Relaxed crystal structures

HfMoMn4 (F-43m), relaxed in r2SCAN:
{"group": "F-43m", "cell": {"a": 7.093}, "sites": [["Hf", "4a", 0, 0, 0], ["Mo", "4c", 0.25, 0.25, 0.25], ["Mn", "16e", 0.6249, 0.6249, 0.6249]]}

HfMoMn4 (F-43m), relaxed in PBEsol:
{"group": "F-43m", "cell": {"a": 6.734}, "sites": [["Hf", "4a", 0, 0, 0], ["Mo", "4c", 0.25, 0.25, 0.25], ["Mn", "16e", 0.6261, 0.6261, 0.6261]]}

HfMoFe4Ga2 (P4/mmm), relaxed in r2SCAN:
{"group": "P4/mmm", "cell": {"a": 4.233, "c": 6.078}, "sites": [["Hf", "1a", 0, 0, 0], ["Mo", "1d", 0.5, 0.5, 0.5], ["Ga", "1b", 0, 0, 0.5], ["Ga", "1c", 0.5, 0.5, 0], ["Fe", "4i", 0, 0.5, 0.2644]]}

HfMoMn4Al2 (P4/mmm), relaxed in r2SCAN:
{"group": "P4/mmm", "cell": {"a": 4.348, "c": 6.393}, "sites": [["Hf", "1a", 0, 0, 0], ["Mo", "1d", 0.5, 0.5, 0.5], ["Al", "1b", 0, 0, 0.5], ["Al", "1c", 0.5, 0.5, 0], ["Mn", "4i", 0, 0.5, 0.2677]]}

HfMoCo4Al2 (P4/mmm), relaxed in r2SCAN:
{"group": "P4/mmm", "cell": {"a": 4.192, "c": 5.954}, "sites": [["Hf", "1a", 0, 0, 0], ["Mo", "1d", 0.5, 0.5, 0.5], ["Al", "1b", 0, 0, 0.5], ["Al", "1c", 0.5, 0.5, 0], ["Co", "4i", 0, 0.5, 0.2636]]}

HfMoFe5Al3 (C2/m), relaxed in r2SCAN:
{"group": "I2/m", "cell": {"a": 9.449, "b": 6.007, "c": 9.473, "beta": 90.2}, "sites": [["Al", "2a", 0, 0, 0], ["Mo", "4i", 0.2001, 0, 0.3995], ["Hf", "4i", 0.3993, 0, 0.8], ["Al", "2b", 0, 0.5, 0], ["Al", "4i", 0.697, 0, 0.9001], ["Al", "4i", 0.8997, 0, 0.2961], ["Fe", "8j", 0.1057, 0.243, 0.1967], ["Fe", "8j", 0.1972, 0.251, 0.9094], ["Fe", "4h", 0.5, 0.2664, 0]]}

HfMoCo4Zn2 (P4/mmm), relaxed in r2SCAN:
{"group": "P4/mmm", "cell": {"a": 4.162, "c": 6.025}, "sites": [["Hf", "1a", 0, 0, 0], ["Mo", "1d", 0.5, 0.5, 0.5], ["Zn", "1b", 0, 0, 0.5], ["Zn", "1c", 0.5, 0.5, 0], ["Co", "4i", 0, 0.5, 0.2643]]}

Mg2HfMoCo4 (P4/mmm), relaxed in r2SCAN:
{"group": "P4/mmm", "cell": {"a": 4.295, "c": 6.07}, "sites": [["Hf", "1a", 0, 0, 0], ["Mo", "1d", 0.5, 0.5, 0.5], ["Mg", "1b", 0, 0, 0.5], ["Mg", "1c", 0.5, 0.5, 0], ["Co", "4i", 0, 0.5, 0.2698]]}

Hf5Mo2Co8Al5 (I4/mmm), relaxed in r2SCAN:
{"group": "I4/mmm", "cell": {"a": 4.295, "c": 31.075}, "sites": [["Hf", "2a", 0, 0, 0], ["Hf", "4e", 0, 0, 0.19], ["Hf", "4e", 0, 0, 0.4046], ["Al", "2b", 0, 0, 0.5], ["Al", "4e", 0, 0, 0.0949], ["Al", "4e", 0, 0, 0.3086], ["Co", "8g", 0, 0.5, 0.0476], ["Co", "8g", 0, 0.5, 0.1427], ["Mo", "4d", 0, 0.5, 0.25]]}

HfMoCo5Zn2Sn (C2/m), relaxed in r2SCAN:
{"group": "I2/m", "cell": {"a": 9.423, "b": 6.064, "c": 9.41, "beta": 89.25}, "sites": [["Zn", "2a", 0, 0, 0], ["Mo", "4i", 0.2011, 0, 0.3957], ["Hf", "4i", 0.4048, 0, 0.7978], ["Zn", "2b", 0, 0.5, 0], ["Zn", "4i", 0.694, 0, 0.9003], ["Sn", "4i", 0.9004, 0, 0.2936], ["Co", "8j", 0.1134, 0.2502, 0.1945], ["Co", "8j", 0.1984, 0.2528, 0.9125], ["Co", "4h", 0.5, 0.2571, 0]]}

HfMoCo5ZnGa2 (C2/m), relaxed in r2SCAN:
{"group": "I2/m", "cell": {"a": 9.181, "b": 5.938, "c": 9.428, "beta": 91.01}, "sites": [["Ga", "2a", 0, 0, 0], ["Mo", "4i", 0.2005, 0, 0.397], ["Hf", "4i", 0.402, 0, 0.7994], ["Ga", "2b", 0, 0.5, 0], ["Zn", "4i", 0.6942, 0, 0.9002], ["Ga", "4i", 0.899, 0, 0.2945], ["Co", "8j", 0.1074, 0.2437, 0.197], ["Co", "8j", 0.2012, 0.2526, 0.9083], ["Co", "4h", 0.5, 0.2689, 0]]}

HfMoMnCo3Zn2 (Pmm2), relaxed in r2SCAN:
{"group": "Pmm2", "cell": {"a": 4.257, "b": 4.294, "c": 5.863}, "sites": [["Hf", "1a", 0, 0, 0], ["Mo", "1d", 0.5, 0.5, 0.5106], ["Zn", "1a", 0, 0, 0.5096], ["Zn", "1d", 0.5, 0.5, 0.0028], ["Mn", "1b", 0, 0.5, 0.275], ["Co", "1b", 0, 0.5, 0.7467], ["Co", "1c", 0.5, 0, 0.271], ["Co", "1c", 0.5, 0, 0.7406]]}

HfMoFeCo3Al2 (Pmm2), relaxed in r2SCAN:
{"group": "Pmm2", "cell": {"a": 4.22, "b": 4.234, "c": 5.917}, "sites": [["Hf", "1a", 0, 0, 0], ["Mo", "1d", 0.5, 0.5, 0.4922], ["Al", "1a", 0, 0, 0.4998], ["Al", "1d", 0.5, 0.5, -0.0044], ["Fe", "1b", 0, 0.5, 0.2696], ["Co", "1b", 0, 0.5, 0.7352], ["Co", "1c", 0.5, 0, 0.2641], ["Co", "1c", 0.5, 0, 0.7315]]}

HfMoFeCo3Al2 (Pmm2), relaxed in PBEsol:
{"group": "Pmm2", "cell": {"a": 4.146, "b": 4.17, "c": 5.907}, "sites": [["Hf", "1a", 0, 0, 0], ["Mo", "1d", 0.5, 0.5, 0.4917], ["Al", "1a", 0, 0, 0.5004], ["Al", "1d", 0.5, 0.5, 0.9954], ["Fe", "1b", 0, 0.5, 0.2682], ["Co", "1b", 0, 0.5, 0.7381], ["Co", "1c", 0.5, 0, 0.2611], ["Co", "1c", 0.5, 0, 0.7334]]}

HfMoCo4ZnAl (P4/mmm), relaxed in r2SCAN:
{"group": "P4/mmm", "cell": {"a": 4.248, "c": 5.822}, "sites": [["Hf", "1a", 0, 0, 0], ["Mo", "1d", 0.5, 0.5, 0.5], ["Zn", "1b", 0, 0, 0.5], ["Al", "1c", 0.5, 0.5, 0], ["Co", "4i", 0, 0.5, 0.2649]]}
